Relaxed structures: P21/c NdS2(100) on Fd-3m Si(100)

1 cell of NdS2(100) on 2 of Si(100), with [010] along [011]; the film is strained by −4.4% and −4.8% in the plane and +3.6% along its normal. The learned potential PET-MAD placed the film on the substrate, for up to three pairs of terminations. DFT then relaxed up to 6 Å on each side of the interface, with the rest of the substrate held and the rest of the film rigid, and the same atoms of each slab alone.

The interface (4 H, 12 Nd, 24 S and 34 Si atoms), relaxed in r2SCAN+rVV10:
74
Lattice="3.8403 0 0 0 7.6806 0 0 0 61.44" pbc="T T F"
H 1.923 1.66 6.531
H 1.923 5.5 6.531
H 1.915 3.691 7.681
H 1.915 7.531 7.681
Si 1.92 2.223 7.904
Si 1.92 6.063 7.904
Si 3.839 1.895 9.195
Si 3.839 5.736 9.195
Si 0 3.818 10.552
Si 0 7.658 10.552
Si 1.92 0.002 11.908
Si 1.92 3.842 11.908
Si 1.92 1.92 13.263
Si 1.92 5.76 13.263
Si 0 1.92 14.62
Si 0 5.76 14.62
Si 0 0 15.978
Si 0 3.84 15.978
Si 1.92 0 17.336
Si 1.92 3.84 17.336
Si 1.92 1.92 18.694
Si 1.92 5.76 18.694
Si 0 1.92 20.051
Si 0 5.76 20.051
Si 0 0 21.409
Si 0 3.84 21.409
Si 1.92 0 22.767
Si 1.92 3.84 22.767
Si 1.92 1.92 24.125
Si 1.92 5.76 24.125
Si 0.006 1.932 25.494
Si 0.007 5.772 25.495
Si 3.836 0.015 26.861
Si 3.839 3.854 26.863
Si 1.916 0.039 28.25
Si 1.921 3.869 28.257
Si 2.582 1.954 29.468
Si 2.556 5.801 29.463
S 1.492 5.685 31.449
S 1.514 1.831 31.452
Nd 3.512 3.742 32.224
Nd 3.356 7.58 32.27
S 1.252 0.08 34.487
S 3.819 1.8 34.508
S 1.869 3.919 34.49
S 3.15 5.626 34.516
Nd 1.67 1.949 36.781
Nd 1.456 5.79 36.78
S 3.462 0.01 37.631
S 3.505 3.851 37.63
S 1.58 1.895 39.767
S 1.545 5.735 39.768
Nd 3.59 3.797 40.616
Nd 3.374 7.637 40.619
S 1.243 0.117 42.881
S 3.809 1.794 42.904
S 1.885 3.956 42.882
S 3.161 5.63 42.906
Nd 1.67 1.951 45.172
Nd 1.456 5.792 45.172
S 3.462 0.012 46.022
S 3.505 3.853 46.021
S 1.58 1.897 48.159
S 1.545 5.738 48.16
Nd 3.59 3.8 49.008
Nd 3.374 7.64 49.01
S 1.236 0.118 51.323
S 3.815 1.812 51.339
S 1.893 3.957 51.324
S 3.153 5.649 51.339
Nd 1.668 1.974 53.641
Nd 1.458 5.816 53.643
S 3.457 0.037 54.59
S 3.512 3.878 54.589

The strained slab of P21/c NdS2(100) alone (12 Nd and 24 S atoms), relaxed in r2SCAN+rVV10:
36
Lattice="3.8403 0 0 0 7.6806 0 0 0 38.4" pbc="T T F"
S 1.692 1.942 7.648
S 1.643 5.782 7.648
Nd 3.478 0.001 8.574
Nd 3.697 3.841 8.574
S 1.342 0.165 10.813
S 0.067 1.88 10.837
S 1.992 4.005 10.813
S 3.267 5.72 10.837
Nd 1.774 2.029 13.088
Nd 1.56 5.87 13.087
S 3.566 0.09 13.938
S 3.608 3.931 13.937
S 1.684 1.975 16.074
S 1.648 5.815 16.075
Nd 3.478 0.037 16.926
Nd 3.694 3.877 16.923
S 1.347 0.197 19.188
S 0.072 1.873 19.212
S 1.989 4.036 19.189
S 3.265 5.71 19.213
Nd 1.774 2.031 21.479
Nd 1.56 5.872 21.479
S 3.566 0.092 22.329
S 3.608 3.933 22.328
S 1.684 1.977 24.466
S 1.648 5.818 24.467
Nd 3.478 0.039 25.317
Nd 3.694 3.88 25.315
S 1.34 0.198 27.63
S 0.078 1.892 27.646
S 1.996 4.037 27.631
S 3.257 5.729 27.646
Nd 1.772 2.054 29.948
Nd 1.562 5.896 29.95
S 3.561 0.117 30.898
S 3.616 3.958 30.896
